Relaxed structures from a DFT study of Fe on Ru's site at the antiphase boundary on (110) in RuAl (Pm-3m)

They can include metastable forms and reference structures, such as a clean host or a free molecule. Learned potentials proposed many of the starting structures, and made any amorphous part.

A guest at one site (Al66FeRu65, net moment 2.8 μB), relaxed in r2SCAN:
132
Lattice="0 8.4377 0 -8.9495 0 0 -1.4916 0.5593 23.3739" pbc="T T T"
Fe -8.942 1.811 0.946
Ru -6.054 1.812 0.947
Ru -2.874 1.813 0.944
Al -4.466 3.876 0.944
Al -7.4 3.994 0.944
Al -1.532 3.996 0.944
Ru -8.94 6.031 0.947
Ru -5.911 6.031 0.946
Ru -3.019 6.03 0.947
Al -7.399 8.069 0.944
Al -1.534 8.068 0.945
Al -4.466 8.188 0.943
Al -4.464 1.814 3.038
Ru -8.939 3.857 2.985
Ru -8.939 8.207 2.984
Al -7.4 1.814 3.132
Al -1.531 1.814 3.132
Ru -5.952 3.925 3.054
Ru -2.977 3.926 3.054
Al -7.458 6.033 3.052
Al -4.466 6.033 3.083
Al -1.471 6.033 3.052
Ru -5.952 8.14 3.055
Ru -2.977 8.139 3.055
Ru -8.94 6.037 5.145
Ru -8.94 1.817 5.172
Ru -5.936 1.817 5.185
Ru -2.994 1.817 5.186
Al -7.458 3.923 5.151
Al -4.466 3.935 5.165
Al -1.473 3.923 5.151
Ru -5.965 6.036 5.167
Ru -2.965 6.035 5.167
Al -7.458 8.144 5.152
Al -4.465 8.131 5.166
Al -1.473 8.144 5.152
Al -7.452 1.807 7.262
Al -4.467 1.807 7.283
Al -1.48 1.807 7.262
Ru -8.941 3.92 7.279
Ru -5.96 3.919 7.281
Ru -2.973 3.919 7.281
Al -7.456 6.026 7.253
Al -4.466 6.026 7.257
Al -1.476 6.025 7.253
Ru -8.941 8.133 7.279
Ru -5.959 8.136 7.282
Ru -2.973 8.136 7.282
Al -7.449 3.952 9.316
Al -4.465 3.952 9.317
Al -1.48 3.952 9.316
Al -7.449 8.17 9.317
Al -4.465 8.169 9.318
Al -1.48 8.17 9.317
Ru -8.939 1.829 9.48
Ru -5.958 1.828 9.481
Ru -2.971 1.828 9.481
Ru -8.938 6.048 9.479
Ru -5.956 6.048 9.476
Ru -2.971 6.047 9.475
Ru -7.455 2.364 11.577
Ru -4.472 2.363 11.575
Ru -1.488 2.363 11.576
Ru -7.454 6.581 11.575
Ru -4.473 6.581 11.572
Ru -1.488 6.581 11.574
Al -8.945 4.459 11.732
Al -5.963 4.459 11.732
Al -2.98 4.459 11.731
Al -8.945 8.677 11.732
Al -5.963 8.677 11.733
Al -2.98 8.677 11.732
Al -8.945 2.383 13.789
Al -5.96 2.383 13.792
Al -2.977 2.383 13.789
Ru -7.452 4.492 13.77
Ru -4.469 4.492 13.77
Ru -1.486 4.493 13.768
Al -8.943 6.602 13.791
Al -5.96 6.602 13.794
Al -2.979 6.602 13.791
Ru -7.452 8.71 13.77
Ru -4.469 8.71 13.77
Ru -1.486 8.708 13.768
Ru -7.456 2.375 15.882
Ru -4.467 2.374 15.882
Ru -1.487 2.375 15.883
Al -8.947 4.487 15.887
Al -5.961 4.486 15.888
Al -2.977 4.487 15.887
Ru -7.454 6.593 15.891
Ru -4.47 6.593 15.89
Ru -1.487 6.594 15.884
Al -8.947 8.705 15.887
Al -5.961 8.705 15.888
Al -2.976 8.705 15.887
Al -8.949 2.375 17.985
Al -5.961 2.376 17.965
Al -2.975 2.375 17.986
Ru -7.457 4.487 18.001
Ru -4.468 4.488 18.001
Ru -1.488 4.488 18.002
Al -8.954 6.594 17.996
Al -5.962 6.594 17.994
Al -2.97 6.595 17.996
Ru -7.457 8.703 18.001
Ru -4.468 8.703 18.001
Ru -1.487 8.702 18.002
Ru -7.433 2.378 20.076
Ru -4.491 2.378 20.077
Ru -1.486 2.378 20.093
Al -8.954 4.486 20.12
Al -5.961 4.498 20.106
Al -2.968 4.485 20.12
Ru -7.462 6.597 20.097
Ru -4.461 6.597 20.097
Ru -1.487 6.597 20.12
Al -8.954 8.706 20.12
Al -5.961 8.693 20.106
Al -2.967 8.706 20.12
Al -8.893 2.375 22.137
Al -3.025 2.375 22.134
Al -5.96 2.374 22.229
Ru -7.447 4.487 22.208
Ru -4.471 4.486 22.208
Al -8.953 6.594 22.218
Al -5.959 6.594 22.187
Al -2.966 6.593 22.218
Ru -7.448 8.7 22.208
Ru -4.47 8.7 22.208
Ru -1.485 4.42 22.276
Ru -1.485 8.767 22.278

A guest at one site (Al66FeRu65, net moment 1.9 μB), relaxed in r2SCAN:
132
Lattice="0 8.4377 0 -8.9495 0 0 -1.4916 0.5593 23.3739" pbc="T T T"
Ru -8.94 1.814 0.948
Ru -5.958 1.813 0.946
Ru -2.972 1.813 0.947
Al -7.451 3.924 0.949
Al -4.466 3.923 0.946
Al -1.481 3.924 0.948
Ru -8.94 6.032 0.946
Ru -5.957 6.032 0.948
Ru -2.974 6.032 0.948
Al -7.451 8.143 0.946
Al -4.466 8.143 0.944
Al -1.481 8.143 0.946
Al -7.451 1.819 3.06
Al -4.465 1.818 3.054
Al -1.478 1.818 3.06
Ru -8.939 3.929 3.059
Ru -5.955 3.927 3.055
Ru -2.973 3.927 3.056
Al -7.449 6.036 3.061
Al -4.464 6.037 3.061
Al -1.481 6.037 3.06
Ru -8.939 8.144 3.055
Ru -5.956 8.147 3.052
Ru -2.972 8.147 3.052
Ru -8.939 1.82 5.172
Ru -5.954 1.823 5.157
Ru -2.977 1.823 5.158
Al -7.451 3.928 5.175
Al -4.465 3.932 5.172
Al -1.479 3.927 5.175
Ru -8.94 6.042 5.167
Ru -5.958 6.04 5.165
Ru -2.97 6.041 5.165
Al -7.448 8.149 5.169
Al -4.466 8.145 5.165
Al -1.482 8.149 5.169
Al -7.446 1.814 7.244
Al -1.485 1.814 7.244
Al -4.466 1.812 7.251
Ru -8.94 3.915 7.323
Ru -5.96 3.919 7.291
Ru -2.972 3.918 7.29
Al -7.446 6.033 7.261
Al -4.466 6.03 7.256
Al -1.485 6.033 7.262
Ru -5.958 8.145 7.284
Ru -2.974 8.145 7.283
Ru -8.941 8.152 7.313
Al -7.432 4.001 9.343
Al -4.464 3.954 9.319
Al -1.497 4.001 9.342
Al -7.429 8.15 9.325
Al -1.499 8.149 9.325
Al -4.464 8.193 9.322
Ru -5.98 1.837 9.456
Ru -2.948 1.837 9.454
Fe -8.942 1.867 9.507
Ru -8.939 6.062 9.477
Ru -5.939 6.06 9.478
Ru -2.988 6.06 9.479
Ru -1.477 2.349 11.532
Ru -7.462 2.35 11.532
Ru -4.472 2.354 11.559
Ru -7.459 6.581 11.578
Ru -4.472 6.581 11.576
Ru -1.485 6.582 11.579
Al -8.946 4.448 11.722
Al -5.96 4.458 11.73
Al -2.981 4.456 11.73
Al -8.945 8.677 11.746
Al -5.966 8.672 11.733
Al -2.976 8.673 11.732
Al -8.946 2.372 13.776
Al -5.967 2.374 13.775
Al -2.97 2.374 13.774
Ru -7.454 4.482 13.76
Ru -4.47 4.479 13.762
Ru -1.485 4.483 13.76
Al -8.944 6.593 13.794
Al -5.959 6.594 13.791
Al -2.98 6.593 13.792
Ru -7.453 8.7 13.772
Ru -4.469 8.707 13.767
Ru -1.486 8.698 13.772
Ru -7.454 2.368 15.878
Ru -4.47 2.368 15.878
Ru -1.487 2.369 15.88
Al -8.945 4.478 15.882
Al -5.963 4.478 15.88
Al -2.978 4.479 15.88
Ru -7.454 6.584 15.888
Ru -4.471 6.585 15.886
Ru -1.487 6.584 15.888
Al -8.945 8.698 15.887
Al -5.961 8.698 15.884
Al -2.979 8.698 15.885
Al -8.945 2.371 17.987
Al -5.962 2.371 17.986
Al -2.979 2.37 17.986
Ru -7.454 4.48 17.997
Ru -4.471 4.48 17.996
Ru -1.489 4.48 17.997
Al -8.945 6.589 17.991
Al -5.962 6.589 17.991
Al -2.98 6.59 17.99
Ru -7.454 8.7 17.998
Ru -4.472 8.7 17.998
Ru -1.487 8.7 17.997
Ru -7.453 2.376 20.101
Ru -4.47 2.376 20.101
Ru -1.487 2.376 20.1
Al -8.944 4.484 20.106
Al -5.961 4.483 20.106
Al -2.978 4.484 20.106
Ru -7.453 6.594 20.103
Ru -4.471 6.594 20.102
Ru -1.487 6.594 20.102
Al -8.944 8.703 20.105
Al -5.961 8.703 20.107
Al -2.978 8.702 20.105
Al -8.944 2.374 22.211
Al -5.959 2.374 22.211
Al -2.975 2.374 22.211
Ru -7.451 4.483 22.213
Ru -4.468 4.483 22.214
Ru -1.485 4.484 22.213
Al -8.942 6.592 22.212
Al -5.959 6.593 22.212
Al -2.977 6.593 22.212
Ru -7.452 8.702 22.212
Ru -4.467 8.702 22.212
Ru -1.484 8.701 22.212

A guest at one site (Al66FeRu65, net moment 3.1 μB), relaxed in r2SCAN:
132
Lattice="0 8.4377 0 -8.9495 0 0 -1.4916 0.5593 23.3739" pbc="T T T"
Ru -5.959 1.816 0.947
Ru -2.97 1.817 0.947
Ru -5.958 6.032 0.948
Ru -2.972 6.032 0.949
Al -7.456 8.144 0.936
Al -4.465 8.145 0.905
Al -1.475 8.144 0.936
Ru -8.939 1.819 0.951
Al -7.458 3.926 0.953
Al -4.466 3.925 0.95
Al -1.473 3.926 0.954
Ru -8.939 6.031 0.953
Ru -5.966 3.928 3.05
Ru -2.963 3.928 3.05
Ru -8.939 8.147 3.043
Ru -5.929 8.147 3.01
Ru -2.999 8.146 3.011
Al -7.456 1.817 3.073
Al -4.465 1.835 3.06
Al -1.473 1.817 3.072
Ru -8.939 3.928 3.082
Al -7.456 6.039 3.075
Al -4.465 6.022 3.064
Al -1.473 6.039 3.074
Al -7.371 8.147 5.063
Al -1.559 8.147 5.063
Ru -5.953 1.824 5.164
Ru -2.976 1.824 5.164
Al -7.459 3.929 5.173
Al -4.465 3.929 5.151
Al -1.471 3.929 5.173
Ru -5.954 6.038 5.169
Ru -2.976 6.038 5.169
Al -4.466 8.147 5.162
Ru -8.94 1.734 5.25
Ru -8.94 6.125 5.251
Fe -8.94 8.157 7.186
Al -4.466 1.789 7.252
Al -7.391 1.885 7.266
Al -1.54 1.884 7.266
Ru -8.941 3.922 7.296
Ru -5.931 3.927 7.288
Ru -3.001 3.926 7.289
Al -7.404 5.969 7.273
Al -1.528 5.969 7.272
Al -4.466 6.058 7.259
Ru -6.041 8.141 7.28
Ru -2.89 8.141 7.28
Al -7.445 3.951 9.325
Al -4.464 3.96 9.337
Al -1.481 3.951 9.326
Al -4.463 8.168 9.294
Ru -8.936 1.776 9.42
Ru -8.937 6.088 9.433
Al -7.421 8.175 9.384
Al -1.506 8.174 9.385
Ru -5.948 1.828 9.475
Ru -2.977 1.828 9.475
Ru -5.955 6.054 9.48
Ru -2.971 6.055 9.48
Ru -7.464 2.356 11.553
Ru -4.473 2.358 11.57
Ru -1.483 2.357 11.554
Ru -7.456 6.578 11.574
Ru -4.472 6.567 11.577
Ru -1.49 6.579 11.576
Al -8.948 4.465 11.728
Al -5.967 4.451 11.735
Al -2.976 4.451 11.736
Al -8.947 8.674 11.741
Al -5.956 8.671 11.743
Al -2.987 8.672 11.744
Al -8.944 2.378 13.786
Al -5.967 2.378 13.787
Al -2.974 2.378 13.788
Ru -7.455 4.486 13.767
Ru -4.469 4.482 13.767
Ru -1.485 4.486 13.769
Al -8.945 6.597 13.795
Al -5.961 6.595 13.794
Al -2.979 6.595 13.795
Ru -7.453 8.705 13.77
Ru -4.47 8.706 13.772
Ru -1.486 8.705 13.772
Ru -7.454 2.37 15.885
Ru -4.471 2.368 15.884
Ru -1.487 2.369 15.886
Al -8.945 4.48 15.887
Al -5.962 4.48 15.884
Al -2.98 4.48 15.886
Ru -7.454 6.586 15.889
Ru -4.471 6.587 15.889
Ru -1.488 6.587 15.89
Al -8.944 8.699 15.887
Al -5.963 8.699 15.888
Al -2.979 8.699 15.888
Al -8.944 2.372 17.991
Al -5.962 2.372 17.992
Al -2.981 2.372 17.99
Ru -7.453 4.482 18
Ru -4.472 4.482 17.999
Ru -1.488 4.482 18
Al -8.944 6.59 17.993
Al -5.962 6.591 17.994
Al -2.98 6.591 17.993
Ru -7.454 8.701 17.999
Ru -4.472 8.701 17.998
Ru -1.488 8.701 17.997
Ru -7.454 2.377 20.105
Ru -4.47 2.377 20.105
Ru -1.487 2.378 20.102
Al -8.943 4.485 20.106
Al -5.96 4.485 20.109
Al -2.98 4.485 20.106
Ru -7.454 6.595 20.106
Ru -4.47 6.595 20.106
Ru -1.487 6.594 20.103
Al -8.946 8.704 20.099
Al -5.961 8.704 20.103
Al -2.976 8.704 20.099
Al -8.945 2.376 22.214
Al -5.959 2.375 22.214
Al -2.973 2.376 22.214
Ru -7.451 4.484 22.216
Ru -4.467 4.484 22.216
Ru -1.485 4.484 22.209
Al -8.945 6.592 22.215
Al -5.959 6.594 22.215
Al -2.974 6.593 22.216
Ru -7.456 8.703 22.203
Ru -4.462 8.703 22.202
Ru -1.484 8.703 22.204

A guest at one site (Al66FeRu65, net moment 3 μB), relaxed in r2SCAN:
132
Lattice="0 8.4377 0 -8.9495 0 0 -1.4916 0.5593 23.3739" pbc="T T T"
Ru -8.939 1.814 0.937
Ru -5.935 1.814 0.916
Ru -2.996 1.813 0.918
Al -4.466 3.937 0.944
Ru -5.967 6.032 0.941
Ru -2.963 6.032 0.94
Al -4.466 8.13 0.945
Al -7.46 3.924 0.96
Al -1.472 3.923 0.959
Ru -8.94 6.032 0.967
Al -7.459 8.144 0.96
Al -1.472 8.144 0.96
Al -7.391 1.816 2.978
Al -1.537 1.816 2.976
Ru -5.952 3.929 3.047
Ru -2.976 3.928 3.047
Al -4.464 6.036 3.033
Ru -5.952 8.142 3.048
Ru -2.977 8.143 3.048
Al -4.466 1.817 3.074
Ru -8.94 3.854 3.126
Al -7.46 6.035 3.066
Al -1.47 6.036 3.066
Ru -8.939 8.216 3.124
Fe -8.941 1.819 5.154
Ru -6.054 1.819 5.167
Ru -2.875 1.819 5.165
Al -4.465 3.883 5.161
Al -7.394 4.002 5.163
Al -1.536 4.002 5.164
Ru -8.94 6.039 5.169
Ru -5.913 6.038 5.161
Ru -3.017 6.038 5.162
Al -7.394 8.072 5.164
Al -1.536 8.071 5.164
Al -4.465 8.187 5.163
Al -4.465 1.809 7.241
Ru -8.94 3.855 7.215
Al -7.453 6.031 7.248
Al -1.478 6.031 7.248
Ru -8.94 8.212 7.216
Al -7.394 1.812 7.333
Al -1.538 1.812 7.334
Ru -5.953 3.922 7.285
Ru -2.978 3.922 7.286
Al -4.466 6.03 7.278
Ru -5.955 8.139 7.287
Ru -2.977 8.138 7.287
Al -7.454 3.946 9.304
Al -1.474 3.946 9.305
Al -4.464 3.954 9.325
Al -7.459 8.164 9.305
Al -4.464 8.161 9.323
Al -1.468 8.163 9.305
Ru -8.937 6.035 9.449
Ru -8.94 1.827 9.48
Ru -5.944 1.828 9.498
Ru -2.983 1.828 9.499
Ru -5.964 6.045 9.479
Ru -2.962 6.045 9.479
Ru -7.453 2.359 11.58
Ru -4.472 2.361 11.593
Ru -1.49 2.359 11.582
Ru -7.459 6.578 11.566
Ru -4.472 6.574 11.572
Ru -1.487 6.579 11.568
Al -8.947 4.457 11.721
Al -5.965 4.455 11.732
Al -2.977 4.454 11.732
Al -8.947 8.676 11.731
Al -5.965 8.668 11.732
Al -2.978 8.669 11.733
Al -8.944 2.382 13.795
Al -5.964 2.382 13.798
Al -2.977 2.382 13.798
Ru -7.455 4.491 13.766
Ru -4.469 4.491 13.77
Ru -1.485 4.491 13.767
Al -8.944 6.601 13.791
Al -5.963 6.6 13.791
Al -2.977 6.6 13.792
Ru -7.453 8.708 13.768
Ru -4.47 8.707 13.768
Ru -1.486 8.708 13.77
Ru -7.454 2.373 15.889
Ru -4.471 2.373 15.889
Ru -1.487 2.373 15.889
Al -8.944 4.485 15.886
Al -5.963 4.484 15.886
Al -2.979 4.485 15.886
Ru -7.453 6.592 15.888
Ru -4.472 6.592 15.888
Ru -1.488 6.592 15.889
Al -8.944 8.703 15.886
Al -5.962 8.704 15.886
Al -2.98 8.703 15.886
Al -8.946 2.375 17.989
Al -5.962 2.375 17.991
Al -2.979 2.375 17.988
Ru -7.454 4.486 18.001
Ru -4.471 4.486 18
Ru -1.488 4.486 17.999
Al -8.944 6.594 17.992
Al -5.962 6.594 17.995
Al -2.981 6.594 17.992
Ru -7.454 8.703 18.001
Ru -4.472 8.703 18.001
Ru -1.488 8.703 17.999
Ru -7.457 2.379 20.098
Ru -4.466 2.378 20.097
Ru -1.487 2.378 20.098
Al -8.946 4.488 20.107
Al -5.961 4.487 20.108
Al -2.976 4.487 20.108
Ru -7.454 6.598 20.107
Ru -4.469 6.598 20.107
Ru -1.487 6.597 20.101
Al -8.946 8.705 20.108
Al -5.961 8.706 20.109
Al -2.976 8.705 20.108
Al -8.947 2.376 22.205
Al -5.958 2.376 22.182
Al -2.972 2.376 22.206
Ru -7.454 4.485 22.214
Ru -4.465 4.487 22.214
Ru -1.484 4.488 22.214
Al -8.951 6.595 22.218
Al -5.96 6.594 22.215
Al -2.967 6.594 22.218
Ru -7.454 8.703 22.214
Ru -4.465 8.702 22.214
Ru -1.485 8.701 22.215

A guest at one site (Al66FeRu65, net moment 2.8 μB), relaxed in r2SCAN:
132
Lattice="0 8.4377 0 -8.9495 0 0 -1.4916 0.5593 23.3739" pbc="T T T"
Ru -5.957 1.746 0.878
Al -7.438 3.922 0.939
Al -4.477 3.922 0.939
Ru -5.956 6.095 0.88
Al -1.482 8.142 0.926
Ru -8.943 1.815 0.95
Ru -2.97 1.814 0.95
Al -1.483 3.922 0.968
Ru -8.944 6.028 0.951
Ru -2.97 6.028 0.95
Al -7.499 8.141 1.019
Al -4.417 8.141 1.02
Al -7.437 1.813 3.043
Al -4.476 1.813 3.043
Ru -5.956 3.923 3.035
Al -7.438 6.034 3.044
Al -4.475 6.034 3.044
Al -1.482 1.827 3.057
Ru -8.929 3.923 3.058
Ru -2.983 3.923 3.058
Al -1.482 6.02 3.057
Ru -8.961 8.142 3.079
Ru -5.957 8.142 3.061
Ru -2.951 8.142 3.077
Ru -8.937 1.817 5.16
Ru -5.957 1.818 5.159
Ru -2.976 1.818 5.159
Al -7.439 3.923 5.162
Al -4.475 3.923 5.161
Al -1.482 3.923 5.163
Ru -8.938 6.034 5.16
Ru -5.957 6.033 5.159
Ru -2.976 6.033 5.159
Al -7.445 8.142 5.171
Al -4.469 8.142 5.17
Al -1.483 8.142 5.192
Al -7.447 1.807 7.256
Al -4.467 1.807 7.256
Al -1.483 1.806 7.255
Ru -8.941 3.918 7.281
Ru -5.958 3.917 7.286
Ru -2.975 3.917 7.28
Al -7.447 6.025 7.256
Al -4.468 6.025 7.256
Al -1.483 6.025 7.255
Ru -8.938 8.136 7.288
Ru -5.958 8.137 7.287
Ru -2.978 8.136 7.289
Al -7.449 3.951 9.32
Al -4.463 3.952 9.32
Al -1.482 3.951 9.317
Al -7.446 8.17 9.323
Al -4.466 8.17 9.323
Al -1.481 8.17 9.321
Ru -8.938 1.828 9.475
Ru -5.955 1.829 9.476
Ru -2.972 1.829 9.476
Ru -8.938 6.046 9.475
Ru -5.956 6.046 9.477
Ru -2.972 6.048 9.476
Ru -7.454 2.363 11.573
Ru -4.472 2.363 11.575
Ru -1.488 2.362 11.574
Ru -7.455 6.581 11.573
Ru -4.472 6.581 11.575
Ru -1.488 6.58 11.574
Al -8.947 4.458 11.73
Al -5.961 4.459 11.73
Al -2.979 4.458 11.732
Al -8.944 8.677 11.726
Al -5.964 8.677 11.727
Al -2.979 8.677 11.729
Al -8.942 2.385 13.794
Al -5.963 2.385 13.794
Al -2.977 2.384 13.795
Ru -7.453 4.492 13.763
Ru -4.469 4.492 13.769
Ru -1.486 4.492 13.77
Al -8.943 6.602 13.794
Al -5.963 6.602 13.794
Al -2.977 6.603 13.795
Ru -7.452 8.711 13.763
Ru -4.472 8.711 13.761
Ru -1.483 8.711 13.761
Ru -7.453 2.377 15.891
Ru -4.473 2.376 15.89
Ru -1.485 2.376 15.89
Al -8.935 4.486 15.889
Al -5.971 4.487 15.888
Al -2.979 4.486 15.887
Ru -7.453 6.592 15.89
Ru -4.473 6.592 15.89
Ru -1.484 6.592 15.891
Al -8.941 8.705 15.88
Al -5.966 8.705 15.879
Al -2.978 8.705 15.858
Al -8.935 2.375 18.006
Al -5.972 2.375 18.006
Al -2.979 2.389 17.992
Ru -7.454 4.486 18.015
Ru -4.481 4.486 17.992
Ru -1.478 4.486 17.992
Al -8.934 6.596 18.007
Al -5.973 6.596 18.007
Al -2.979 6.582 17.993
Ru -7.454 8.705 17.989
Ru -4.449 8.705 17.971
Ru -1.51 8.705 17.973
Al -8.993 8.706 20.03
Al -5.911 8.706 20.031
Ru -4.466 2.382 20.099
Ru -1.491 2.381 20.1
Al -8.934 4.487 20.111
Al -5.972 4.487 20.111
Al -2.977 4.487 20.082
Ru -4.467 6.595 20.099
Ru -1.49 6.596 20.1
Al -2.979 8.706 20.124
Ru -7.454 2.314 20.17
Ru -7.454 6.664 20.172
Al -2.976 2.332 22.212
Al -8.993 2.446 22.212
Al -5.908 2.446 22.211
Ru -7.451 4.484 22.212
Ru -4.426 4.485 22.211
Ru -1.527 4.484 22.212
Al -8.993 6.522 22.213
Al -5.909 6.523 22.212
Al -2.976 6.637 22.212
Ru -10.34 8.703 22.211
Fe -7.451 8.703 22.212
Ru -4.562 8.703 22.213
